Relaxed structures from a DFT study of these cases:
- Ba2ZrO4 (I4/mmm)
- Ruddlesden-Popper Ba2ZrO4; stress-free
- perovskite BaZrO3; stress-free
- rock-salt BaO; stress-free

They can include metastable forms, forms that only their symmetry keeps from distorting, and reference structures, such as a clean host or a free molecule. Many lattices were held, and may come from another functional. Learned potentials proposed many of the starting structures, and made any amorphous part.

A crystal, started in the Ruddlesden–Popper n = 1 structure (Ba2ZrO4), relaxed in PBEsol with the lattice free:
{"group": "P4_2/ncm", "origin": 2, "cell": {"a": 5.904, "c": 13.321}, "sites": [["Ba", "8i", 0.0032, 0.0032, 0.6471], ["O", "4a", 0.25, 0.75, 0], ["O", "4e", 0.25, 0.25, 0.4931], ["O", "8i", 0.0127, 0.0127, 0.1581], ["Zr", "4d", 0, 0, 0]]}

A crystal, started in the Ruddlesden–Popper n = 1 structure (Ba2ZrO4), relaxed in r2SCAN+rVV10 with the lattice free:
{"group": "I4/mmm", "cell": {"a": 4.182, "c": 13.436}, "sites": [["Ba", "4e", 0, 0, 0.3525], ["O", "4c", 0, 0.5, 0], ["O", "4e", 0, 0, 0.1576], ["Zr", "2a", 0, 0, 0]]}

A crystal, started in the Ruddlesden–Popper n = 1 structure (Ba2ZrO4), relaxed in LDA with the lattice free:
{"group": "P4_2/ncm", "origin": 2, "cell": {"a": 5.856, "c": 13.208}, "sites": [["Ba", "8i", 0.0031, 0.0031, 0.6472], ["O", "4a", 0.25, 0.75, 0], ["O", "4e", 0.25, 0.25, 0.4927], ["O", "8i", 0.0133, 0.0133, 0.1585], ["Zr", "4d", 0, 0, 0]]}
